Relaxed point defects in HfNb3C4 (Cmmm)

Each is one defect in a periodic cell, named by the atoms that it adds and removes. Nearby atoms may have rearranged, and its site needn't be the most stable one. Unless it was free, the lattice is the bulk crystal's, which may come from another functional.

One C vacancy (C35Hf9Nb27), relaxed in r2SCAN:
71
Lattice="-9.0243 0 3.1942 0 0 9.5826 -4.5122 9.5941 0" pbc="T T T"
C -4.521 1.566 1.602
Nb -2.247 1.627 1.587
Nb -6.764 4.792 1.62
C -4.512 4.825 1.597
Nb -2.265 4.808 1.575
Nb -6.762 7.968 1.604
C -4.509 7.975 1.594
Nb -4.406 0.001 3.194
C -2.299 0.004 3.192
Hf -0.01 0 3.185
Nb -9.007 3.176 3.196
C -6.784 3.185 3.197
Hf -4.519 3.175 3.194
C -2.238 3.209 3.2
C -11.297 6.41 3.191
Hf -9.038 6.418 3.195
C -6.755 6.396 3.195
Nb -4.523 6.396 3.183
C -9.023 1.621 4.791
C -4.525 1.573 4.785
Nb -2.27 1.586 4.824
C -9.023 4.765 4.792
Nb -6.757 4.819 4.758
C -4.511 4.825 4.791
C -9.039 8.026 4.787
Nb -6.774 7.999 4.811
C -4.516 7.971 4.794
Nb -6.783 1.689 4.875
Nb -11.295 7.906 4.877
C -6.763 0.002 6.372
Nb -4.54 0 6.352
C -2.274 -0.001 6.388
Nb -9.043 3.189 6.377
C -6.786 3.19 6.384
Hf -4.497 3.199 6.387
C -2.239 3.212 6.383
C -11.294 6.405 6.386
Hf -9.008 6.394 6.386
C -6.75 6.382 6.395
Nb -4.529 6.408 6.4
C -9.03 1.631 7.984
Nb -6.756 1.563 7.991
C -4.508 1.565 7.985
Nb -2.25 1.594 7.966
Nb -11.282 4.829 7.98
C -9.026 4.771 7.986
Nb -6.776 4.76 7.99
C -4.515 4.825 7.984
Nb -2.249 4.78 8.015
Nb -11.275 8.027 7.98
C -9.017 8.023 7.988
Nb -6.759 8.007 7.958
C -4.51 7.973 7.99
Hf -9.009 0 9.598
Nb -4.514 0.001 9.613
Hf -0.062 0 9.584
Nb -9.042 3.191 9.589
C -6.782 3.188 9.585
Hf -4.5 3.199 9.584
C -2.237 3.199 9.582
C -11.294 6.404 9.587
Hf -9.007 6.399 9.584
C -6.746 6.388 9.576
Nb -4.502 6.422 9.58
C -11.259 9.593 9.598
C -6.767 9.591 9.587
Nb -6.785 1.692 11.097
Nb -11.295 7.905 11.1
C -9.02 1.618 11.182
C -9.027 4.771 11.18
C -9.033 8.027 11.182
